Relaxed crystal structures

VAs (P63/mmc), relaxed in r2SCAN:
{"group": "P6_3/mmc", "cell": {"a": 3.495, "c": 6.188}, "sites": [["V", "2a", 0, 0, 0], ["As", "2c", "1/3", "2/3", 0.25]]}

CoTe (P63/mmc), relaxed in PBEsol:
{"group": "P6_3/mmc", "cell": {"a": 3.852, "c": 5.201}, "sites": [["Co", "2a", 0, 0, 0], ["Te", "2c", "1/3", "2/3", 0.25]]}
